Relaxed structures: amorphous Sn72Ga18In10 oxide

A learned potential made each cell by melting and quenching, and DFT then relaxed it at 0 K.

A cell of the glass, with its volume free (Ga6In4O65Sn25), relaxed in r2SCAN+rVV10:
100
Lattice="10.7985 0 0 0 10.7985 0 0 0 10.7985" pbc="T T T"
O 1.467 2.852 0.429
In 4.718 0.914 0.625
Sn 6.374 4.479 0.605
O 7.295 6.319 0.644
Sn 7.955 1.944 0.925
O 3.392 10.09 0.931
In 1.613 0.842 1.308
O 4.613 4.939 1.296
O 9.758 6.637 1.323
O 9.451 0.634 1.428
Ga 0.863 4.163 1.531
O 2.448 7.632 1.481
O 6.591 0.599 1.675
Sn 0.457 7.984 1.742
O 6.505 8.645 1.719
O 3.316 1.694 2.187
Sn 8.117 7.412 2.24
O 7.191 3.34 2.289
O 9.527 8.939 2.344
O 10.17 4.082 2.482
O 1.179 9.817 2.585
O 2.182 4.388 2.821
In 3.329 9.089 2.94
Sn 4.069 5.228 3.141
O 0.628 1.53 3.169
Sn 6.713 10.114 3.249
Sn 10.177 10.667 3.274
O 0.5 6.869 3.437
O 4.1 7.149 3.684
Sn 2.327 2.498 3.823
O 8.424 5.975 3.762
O 4.885 10.108 3.831
O 5.95 5.337 3.89
O 7.509 8.345 3.953
Sn 10.272 5.037 4.164
O 8.369 0.08 4.258
Sn 7.165 3.823 4.334
O 3.753 3.864 4.747
O 3.099 1.2 5.046
O 6.278 2.188 5.008
O 9.068 3.559 4.958
O 2.566 8.829 5.023
O 10.561 9.567 5.033
Sn 0.728 7.684 5.239
O 1.033 3.597 5.328
Sn 7.44 6.914 5.358
O 2.289 6.262 5.461
Sn 4.044 7.267 5.728
O 10.335 6.139 5.807
O 5.878 8.006 5.989
Sn 4.659 1.856 6.075
O 7.082 5.13 6.199
Sn 9.044 10.043 6.299
Sn 2.616 4.521 6.401
O 8.629 8.047 6.531
In 10.261 2.982 6.676
O 9.317 1.152 6.813
Sn 2.531 9.803 6.825
O 4.366 0.048 6.953
O 1.296 0.497 7.009
O 7.149 10.598 7.034
O 1.042 8.292 7.113
O 4.178 5.731 7.166
O 3.473 2.953 7.358
O 3.865 8.372 7.428
Sn 5.613 9.447 7.702
O 5.909 2.316 7.822
O 1.226 5.09 7.83
O 8.514 3.343 7.946
Ga 7.227 4.691 7.982
Sn 7.733 1.492 8.066
Ga 0.951 6.897 8.291
O 9.488 9.664 8.321
O 0.677 2.645 8.427
Ga 8.687 7.885 8.467
O 6.749 8.043 8.576
Sn 1.811 1.002 8.842
O 8.21 5.985 8.783
O 2.536 9.908 8.959
Ga 4.664 3.042 9.099
Ga 4.171 6.096 9.063
O 10.242 7.095 9.235
O 5.822 4.777 9.265
O 2.41 6.921 9.385
Sn 1.547 4.01 9.56
O 3.449 4.433 9.632
O 5.603 10.197 9.71
O 3.482 1.673 9.753
O 8.32 0.958 9.914
O 0.52 0.642 10.314
O 4.635 7.535 10.253
Sn 9.75 10.182 10.3
Sn 9.264 5.683 10.445
Sn 6.39 8.516 10.528
Sn 2.766 8.579 10.466
O 8.429 8.67 10.53
O 5.909 2.554 10.713
O 0.42 5.133 10.737
O 8.312 3.854 10.793
O 0.584 8.919 10.783

A cell of the glass, with its volume free (Ga7In3O67Sn26), relaxed in r2SCAN+rVV10:
103
Lattice="10.8456 0 0 0 10.8456 0 0 0 10.8456" pbc="T T T"
Sn 2.179 8.179 0.024
O 9.113 0.707 0.09
Sn 0.842 5.264 0.123
O 6.863 7.078 0.159
O 4.09 7.443 0.315
O 2.651 10.05 0.55
Sn 5.569 2.031 0.558
Sn 10.247 2.349 0.747
O 2.651 4.695 0.829
O 8.949 8.39 0.895
Ga 2.762 2.876 1.067
Sn 4.528 5.557 1.164
O 1.171 6.923 1.317
Sn 9.987 10.091 1.334
O 0.478 0.808 1.463
O 0.066 4.126 1.547
O 6.725 0.788 1.605
O 4.711 3.452 1.683
Ga 5.223 10.098 1.77
O 4.274 0.841 1.978
O 8.796 2.762 2.141
Sn 7.597 7.241 2.054
O 6.303 5.616 2.272
O 9.353 6.172 2.405
O 6.395 8.85 2.45
In 2.247 10.83 2.457
O 0.429 9.161 2.652
O 2.459 2.284 2.869
O 3.768 9.336 2.9
O 3.877 6.246 2.961
O 8.941 10.531 3.012
Sn 0.202 7.183 3.094
Sn 9.825 4.233 3.245
Sn 7.815 1.279 3.27
In 4.669 2.231 3.571
O 6.691 2.917 3.805
Ga 3.4 7.825 3.816
O 10.66 2.638 4
O 7.314 7.144 4.098
O 0.476 5.467 4.156
Sn 5.588 5.748 4.189
O 5.8 0.39 4.296
O 1.384 0.136 4.397
O 1.698 7.842 4.52
In 6.126 8.99 4.511
O 4.507 4.136 4.6
O 9.903 7.876 4.669
Sn 1.51 2.159 4.759
O 8.738 4.698 4.809
O 4.755 7.394 5.105
Sn 0.349 9.424 5.092
O 8.447 1.661 5.219
Ga 8.652 6.567 5.419
O 3.492 1.734 5.481
Sn 7.406 3.327 5.707
O 2.101 3.931 5.694
O 6.697 5.262 5.889
O 3.811 9.674 5.873
Sn 0.915 5.439 6.202
O 9.719 10.203 6.24
Sn 5.058 0.432 6.292
O 6.477 9.829 6.309
O 0.563 1.823 6.538
Sn 4.024 3.521 6.454
Ga 9.58 1.221 6.627
O 5.764 2.405 6.563
O 7.604 7.555 6.641
O 9.94 6.031 6.807
O 1.218 9.116 6.95
O 2.479 6.434 7.062
Sn 3.201 8.344 7.158
O 8.557 3.159 7.441
O 4.857 5.07 7.416
Sn 8.05 9.395 7.398
Ga 6.331 6.339 7.474
O 7.958 0.548 7.726
O 0.447 4.282 8.025
O 4.746 0.266 8.21
O 2.981 3.474 8.237
O 4.858 7.411 8.345
Sn 1.192 2.427 8.431
Sn 9.357 4.749 8.443
O 9.626 8.716 8.518
O 10.292 1.043 8.579
Sn 0.409 9.988 8.624
O 7.732 5.913 8.708
O 1.904 0.572 8.78
Sn 3.56 5.465 8.85
O 2.777 8.981 9.041
O 7.149 8.767 9.122
Sn 8.291 1.65 9.302
Sn 3.595 0.005 9.75
O 1.944 6.389 9.676
O 6.545 2.359 9.785
Sn 8.579 7.517 9.887
O 9.299 3.278 9.978
O 10.004 5.988 10.01
Ga 5.564 8.19 10.059
O 4.934 4.993 10.165
O 1.118 2.969 10.457
O 0.365 9.206 10.495
O 3.707 1.888 10.559
O 5.211 9.94 10.719

A cell of the glass, with its volume free (Ga6In4O65Sn25), relaxed in r2SCAN+rVV10:
100
Lattice="10.8056 0 0 0 10.8056 0 0 0 10.8056" pbc="T T T"
O 7.647 8.905 0.353
O 4.386 0.873 0.496
Sn 5.925 2.251 0.521
O 5.51 7.008 0.859
O 7.733 2.935 0.986
O 1.882 9.95 1.045
Sn 8.8 10.468 1.082
O 10.017 3.856 1.272
Sn 10.584 5.811 1.296
O 0.85 7.521 1.284
O 10.112 1.234 1.405
Sn 4.95 5.186 1.398
O 6.898 0.5 1.548
O 1.942 2.236 1.599
Sn 6.011 8.72 1.629
O 4.684 3.183 1.841
Sn 3.033 0.635 1.962
O 9.028 6.63 2.238
O 9.945 9.536 2.429
Sn 0.327 2.759 2.589
O 0.979 4.948 2.73
Sn 1.06 8.942 2.75
O 4.659 9.965 2.698
O 6.525 5.141 2.76
O 7.461 9.272 2.921
O 3.817 5.213 3.02
In 7.821 3.537 3.058
O 2.71 7.883 3.256
Ga 9.038 8.123 3.334
O 1.868 10.605 3.443
Sn 6.382 0.244 3.528
O 5.574 7.58 3.594
O 9.412 2.434 3.734
O 6.191 2.264 3.77
O 3.604 1.5 3.945
Sn 4.396 3.378 3.903
Sn 2.245 5.957 4.008
O 0.05 7.937 4.196
O 1.021 2.415 4.461
Sn 6.766 6.211 4.548
Sn 4.16 8.711 4.536
O 8.216 4.833 4.807
O 7.882 0.332 4.856
O 2.876 4.213 5.099
O 8.442 7.517 5.051
Sn 2.021 0.739 5.199
O 5.544 10.154 5.178
O 5.412 4.602 5.311
O 0.697 5.609 5.339
Sn 9.492 1.392 5.508
O 3.353 6.99 5.463
O 0.157 0.105 5.676
O 2.843 9.736 5.859
Sn 10.263 7.076 5.963
Sn 1.18 3.729 6.051
O 7.389 2.579 6.338
O 6.044 7.125 6.277
O 10.069 3.115 6.506
Ga 8.476 4.178 6.534
Sn 6.692 0.561 6.584
O 2.028 1.982 6.833
Ga 4.416 6.264 6.758
O 4.984 1.627 6.876
Sn 5.615 3.479 7.05
O 8.642 0.539 7.213
O 9.527 5.682 7.301
O 0.492 8.124 7.289
O 7.011 4.79 7.599
Ga 6.697 8.126 7.711
Sn 2.269 8.994 7.707
O 1.37 4.628 7.853
O 4.245 4.796 7.853
O 4.031 7.782 7.881
O 6.139 9.922 7.955
O 8.487 8.361 8.19
In 9.678 10.146 8.443
O 3.292 10.66 8.519
O 0.898 10.457 8.563
Sn 1.849 1.406 8.767
Sn 10.455 4.788 8.885
O 6.28 7.043 9.181
O 8.812 3.693 9.254
Sn 4.992 0.048 9.446
O 6.19 1.599 9.447
O 0.306 2.541 9.456
O 3.265 2.516 9.498
In 2.727 4.451 9.478
In 7.274 5.156 9.616
O 2.33 8.105 9.564
Sn 4.348 7.44 9.89
Ga 8.655 7.881 10.012
O 8.794 0.55 10.056
O 9.093 6.125 10.23
O 10.124 9.033 10.294
O 0.834 5.319 10.368
O 5.737 4.238 10.566
O 4.932 9.218 10.623
Sn 9.437 2.379 10.666
Ga 1.09 8.745 10.687
O 3.543 5.814 10.751
